Relaxed structures: Fm-3m Al(110) on I4/mmm Ca4Bi2O(001)

6 cells of Al(110) on 3 of Ca4Bi2O(001), with [1-1-2] along [010]; the film is strained by +2.8% and −3.1% in the plane and +0.8% along its normal. The learned potential PET-MAD placed the film on the substrate, for up to three pairs of terminations. DFT then relaxed up to 6 Å on each side of the interface, with the rest of the substrate held and the rest of the film rigid, and the same atoms of each slab alone.

The interface (Al54Bi18Ca36O9), relaxed in r2SCAN+rVV10:
117
Lattice="4.7218 0 0 0 14.1655 0 0 0 50.4" pbc="T T F"
Ca 4.719 0 7.451
Ca 4.719 4.722 7.451
Ca 4.719 9.444 7.451
Bi 2.355 2.361 7.594
Bi 2.355 7.083 7.594
Bi 2.355 11.805 7.594
O 4.721 4.72 9.912
O 4.721 9.442 9.912
O 4.721 14.164 9.912
Ca 2.358 -0.001 9.976
Ca 0 2.36 9.977
Ca 2.358 4.721 9.976
Ca 0 7.082 9.977
Ca 2.358 9.443 9.976
Ca 0 11.803 9.977
Bi 2.361 2.361 12.295
Bi 2.361 7.083 12.295
Bi 2.361 11.805 12.295
Ca 0 0 12.667
Ca 0 4.722 12.667
Ca 0 9.444 12.667
Ca 2.361 2.361 15.525
Ca 2.361 7.083 15.525
Ca 2.361 11.805 15.525
Bi 0 0 15.896
Bi 0 4.722 15.896
Bi 0 9.444 15.896
Ca 2.361 0 18.212
Ca 0 2.361 18.212
O 2.361 2.361 18.212
Ca 2.361 4.722 18.212
Ca 0 7.083 18.212
O 2.361 7.083 18.212
Ca 2.361 9.444 18.212
Ca 0 11.805 18.212
O 2.361 11.805 18.212
Bi 0 0 20.528
Bi 0 4.722 20.528
Bi 0 9.444 20.528
Ca 2.361 2.361 20.9
Ca 2.361 7.083 20.9
Ca 2.361 11.805 20.9
Ca 0 0 23.758
Ca 0 4.722 23.758
Ca 0 9.444 23.758
Bi 2.361 2.361 24.129
Bi 2.361 7.083 24.129
Bi 2.361 11.805 24.129
O 0.008 9.442 26.165
Ca 0.002 2.351 26.416
Ca 2.371 4.758 26.392
Ca 0.011 7.149 26.417
Ca 2.371 9.454 26.427
Ca 0.005 11.753 26.413
Ca 2.356 14.123 26.416
O 0.007 4.731 26.455
O 4.721 14.164 26.454
Bi 2.366 2.368 28.741
Bi 2.365 7.112 28.782
Bi 2.393 11.778 28.765
Ca 0.044 4.75 28.939
Ca 4.655 14.112 29.021
Ca 0.106 9.505 29.531
Al 2.685 2.529 31.619
Al 1.187 7.122 31.643
Al 4.21 11.995 31.732
Al 2.623 9.627 31.779
Al 1.153 0.102 31.865
Al 4.233 4.888 31.932
Al 0.291 9.571 33.007
Al 3.477 0.183 33.125
Al 0.336 2.49 33.079
Al 3.477 7.263 33.106
Al 1.893 4.839 33.167
Al 1.884 11.933 33.159
Al 1.101 0.143 34.601
Al 2.693 2.503 34.595
Al 4.261 4.867 34.62
Al 1.1 7.243 34.566
Al 2.672 9.584 34.568
Al 4.258 11.938 34.576
Al 3.466 0.134 35.977
Al 0.328 2.508 35.965
Al 1.897 4.876 35.984
Al 3.459 7.229 35.957
Al 0.317 9.588 35.956
Al 1.897 11.943 35.965
Al 1.106 0.143 37.415
Al 2.68 2.504 37.415
Al 4.254 4.865 37.415
Al 1.106 7.226 37.415
Al 2.68 9.587 37.415
Al 4.254 11.948 37.415
Al 3.467 0.143 38.856
Al 0.319 2.504 38.856
Al 1.893 4.865 38.856
Al 3.467 7.226 38.856
Al 0.319 9.587 38.856
Al 1.893 11.948 38.856
Al 1.109 0.143 40.24
Al 2.683 2.504 40.24
Al 4.256 4.864 40.24
Al 1.109 7.225 40.24
Al 2.683 9.586 40.24
Al 4.256 11.947 40.24
Al 3.468 0.139 41.71
Al 0.32 2.5 41.71
Al 1.894 4.861 41.71
Al 3.468 7.222 41.71
Al 0.32 9.583 41.71
Al 1.894 11.944 41.71
Al 1.107 0.14 43.044
Al 2.68 2.501 43.044
Al 4.254 4.862 43.044
Al 1.107 7.223 43.044
Al 2.68 9.584 43.044
Al 4.254 11.944 43.044

The strained slab of Fm-3m Al(110) alone (Al54), relaxed in r2SCAN+rVV10:
54
Lattice="4.7218 0 0 0 14.1655 0 0 0 25.6" pbc="T T F"
Al 1.123 0.15 7.128
Al 2.697 2.511 7.128
Al 4.271 4.872 7.128
Al 1.123 7.233 7.128
Al 2.697 9.594 7.128
Al 4.271 11.955 7.128
Al 3.484 0.15 8.492
Al 0.336 2.511 8.492
Al 1.91 4.872 8.492
Al 3.484 7.233 8.492
Al 0.336 9.594 8.492
Al 1.91 11.955 8.492
Al 1.123 0.15 9.945
Al 2.697 2.511 9.945
Al 4.271 4.872 9.945
Al 1.123 7.233 9.945
Al 2.697 9.594 9.945
Al 4.271 11.955 9.945
Al 3.484 0.151 11.335
Al 0.336 2.512 11.335
Al 1.91 4.872 11.335
Al 3.484 7.234 11.335
Al 0.336 9.594 11.335
Al 1.91 11.955 11.335
Al 1.123 0.151 12.792
Al 2.697 2.512 12.792
Al 4.271 4.873 12.792
Al 1.123 7.234 12.792
Al 2.697 9.595 12.792
Al 4.271 11.956 12.792
Al 3.483 0.151 14.233
Al 0.336 2.512 14.233
Al 1.909 4.873 14.233
Al 3.483 7.234 14.233
Al 0.336 9.595 14.233
Al 1.909 11.956 14.233
Al 1.125 0.15 15.617
Al 2.699 2.511 15.617
Al 4.273 4.872 15.617
Al 1.125 7.233 15.617
Al 2.699 9.594 15.617
Al 4.273 11.955 15.617
Al 3.484 0.147 17.087
Al 0.336 2.508 17.087
Al 1.91 4.869 17.087
Al 3.484 7.23 17.087
Al 0.336 9.591 17.087
Al 1.91 11.952 17.087
Al 1.123 0.148 18.421
Al 2.697 2.509 18.421
Al 4.271 4.87 18.421
Al 1.123 7.231 18.421
Al 2.697 9.591 18.421
Al 4.271 11.952 18.421
